Relaxed surfaces of Ag3PS4 (Pmn21)

Miller indices refer to the conventional cell with roughly a = 7.7 Å, b = 6.9 Å, c = 6.6 Å. A slab's termination, or an adsorbate's site, needn't be the most stable one. Unless it was free, the lattice is the bulk crystal's, which may come from another functional.

A (010) slab (12 Ag, 4 P and 16 S atoms), relaxed in r2SCAN:
32
Lattice="6.5128 0 0 0 7.6403 0 0 0 26.0423" pbc="T T F"
S 5.946 2.152 7.098
S 5.946 5.488 7.098
Ag 3.72 1.802 8.04
Ag 3.72 5.839 8.04
P 0.044 3.82 8.138
S 2.104 3.82 8.101
Ag 6.234 0 8.46
S 2.371 0 9.092
S 5.749 3.82 10.063
Ag 3.145 3.82 10.451
S 5.328 0 10.889
P 3.279 0 10.953
Ag 0.191 2.103 11.627
Ag 0.191 5.537 11.627
S 2.662 1.708 11.942
S 2.662 5.933 11.942
S 5.918 2.113 14.101
S 5.918 5.528 14.101
Ag 3.447 1.717 14.416
Ag 3.447 5.924 14.416
P 0.022 3.82 15.09
S 2.072 3.82 15.154
Ag 6.401 0 15.592
S 2.493 0 15.98
S 5.628 3.82 16.95
Ag 2.977 3.82 17.583
P 3.301 0 17.905
S 5.361 0 17.941
Ag 0.463 2.019 18.002
Ag 0.463 5.622 18.002
S 2.689 1.668 18.945
S 2.689 5.972 18.945

A (120) slab (24 Ag, 8 P and 32 S atoms), relaxed in r2SCAN with the first 24 atoms held:
64
Lattice="6.5128 0 0 0 16.7684 0 0 0 27.9677" pbc="T T F"
S 5.945 10.779 11.731
P 0.072 12.734 11.974
S 2.119 12.742 11.992
Ag 3.483 10.512 12.182
Ag 0.226 2.776 12.64
S 5.376 0.545 12.83
P 3.328 0.553 12.848
S 2.689 2.508 13.09
S 5.945 6.882 13.493
Ag 3.483 7.397 13.589
S 5.724 13.505 13.679
Ag 6.382 9.386 13.841
Ag 3.125 13.707 14.127
S 2.467 9.588 14.288
Ag 0.226 15.696 14.378
S 2.689 16.211 14.475
S 5.945 3.817 14.878
P 0.072 5.772 15.12
S 2.119 5.78 15.138
Ag 3.483 3.549 15.328
Ag 0.226 12.582 15.786
P 3.328 10.359 15.994
S 5.376 10.351 15.976
S 2.689 12.314 16.236
S 5.986 3.837 7.135
S 2.728 6.907 7.812
Ag 3.787 4.673 7.875
Ag 0.481 5.919 8.054
S 6.058 0.839 8.568
S 2.201 2.818 8.7
P 0.135 2.792 8.778
S 5.531 7.501 9.425
Ag 3.796 0.984 9.463
P 3.458 7.555 9.62
S 2.932 9.505 9.863
Ag 0.545 9.254 10.161
S 5.985 13.75 10.287
S 5.889 3.708 10.498
Ag 6.317 16.236 10.703
Ag 3.287 3.789 10.849
Ag 3.756 14.453 10.975
Ag 0.334 6.073 11.167
S 2.859 6.352 11.227
S 2.434 16.544 11.163
S 6.116 16.742 16.741
Ag 3.591 0.252 16.8
S 5.69 6.549 16.805
Ag 0.499 8.64 16.993
Ag 0.03 2.536 17.118
Ag 3.061 6.857 17.265
S 2.633 2.616 17.47
S 2.729 9.343 17.681
Ag 3.801 13.84 17.806
S 6.188 13.588 18.105
P 0.201 15.538 18.348
Ag 0.54 5.341 18.505
S 2.275 15.592 18.542
P 3.392 3.533 19.19
S 5.457 3.506 19.268
S 2.802 5.486 19.4
Ag 3.737 0.406 19.914
Ag 0.531 1.652 20.093
S 5.984 16.186 20.156
S 2.73 2.488 20.833

A (110) slab (12 Ag, 4 P and 16 S atoms), relaxed in r2SCAN with the first 12 atoms held:
32
Lattice="6.5128 0 0 0 10.2984 0 0 0 23.5984" pbc="T T F"
S 5.945 4.628 9.889
Ag 3.483 4.511 10.399
S 2.689 0.34 10.842
S 5.724 7.819 10.911
Ag 0.226 10.119 10.907
Ag 3.125 8.148 11.275
Ag 6.382 3.946 12.323
Ag 3.483 1.975 12.691
S 2.467 4.275 12.687
S 5.945 1.455 12.757
Ag 0.226 7.583 13.199
S 2.689 7.466 13.709
S 2.655 10.059 7.409
S 5.95 7.021 7.611
Ag 0.358 9.32 7.886
Ag 3.717 7.938 8.115
S 2.856 2.871 8.507
Ag 0.461 2.71 8.747
S 5.424 0.838 8.865
P 3.352 0.946 8.933
P 0.072 6.548 9.504
S 2.122 6.544 9.541
P 3.328 5.546 14.095
S 5.379 5.551 14.058
P 0.096 0.85 14.666
S 2.168 0.958 14.734
Ag 3.717 9.384 14.852
S 6.113 9.223 15.091
Ag 0.461 4.157 15.483
Ag 3.614 2.775 15.712
S 2.694 5.073 15.988
S 5.912 2.035 16.19

A (101) slab (18 Ag, 6 P and 24 S atoms), relaxed in r2SCAN with the first 20 atoms held:
48
Lattice="6.9052 0 0 0 10.0395 0 0 0 29.2693" pbc="T T F"
S 5.582 1.533 11.391
S 1.323 6.552 11.391
Ag 1.02 0.88 12.156
Ag 5.885 5.9 12.156
S 2.369 2.79 13.212
S 4.537 7.81 13.212
Ag 4.837 2.254 13.798
Ag 2.068 7.274 13.798
S 6.376 4.214 14.134
S 0.529 9.234 14.134
P 1.343 3.655 14.789
P 5.563 8.675 14.789
S 4.537 0.33 15.394
S 2.369 5.35 15.394
Ag 4.837 4.856 16.016
Ag 2.068 9.876 16.016
S 1.323 2.327 16.347
S 5.582 7.347 16.347
Ag 5.885 1.675 17.113
Ag 1.02 6.694 17.113
S 2.474 7.058 8.193
S 4.313 2.214 8.274
Ag 5.825 0.331 8.415
S 6.441 8.157 9.006
S 0.331 3.474 9.051
Ag 1.936 1.628 9.263
Ag 4.63 6.543 9.325
P 1.476 7.793 9.745
P 5.421 2.912 9.858
S 2.362 9.543 10.473
S 4.398 4.497 10.683
Ag 1.803 4.032 11.026
Ag 4.906 9.061 10.973
S 4.543 3.638 18.246
S 2.428 8.562 18.163
Ag 2.092 3.033 18.724
Ag 4.908 8.046 18.749
S 6.481 9.979 18.955
S 0.5 4.957 19.069
P 5.513 4.587 19.829
P 1.399 9.375 19.77
S 2.481 1.071 20.327
Ag 4.972 1.162 20.437
Ag 2.214 6.1 20.395
S 4.645 6.303 20.486
Ag 0.637 2.296 21.182
S 1.192 8.234 21.365
S 5.481 3.42 21.549
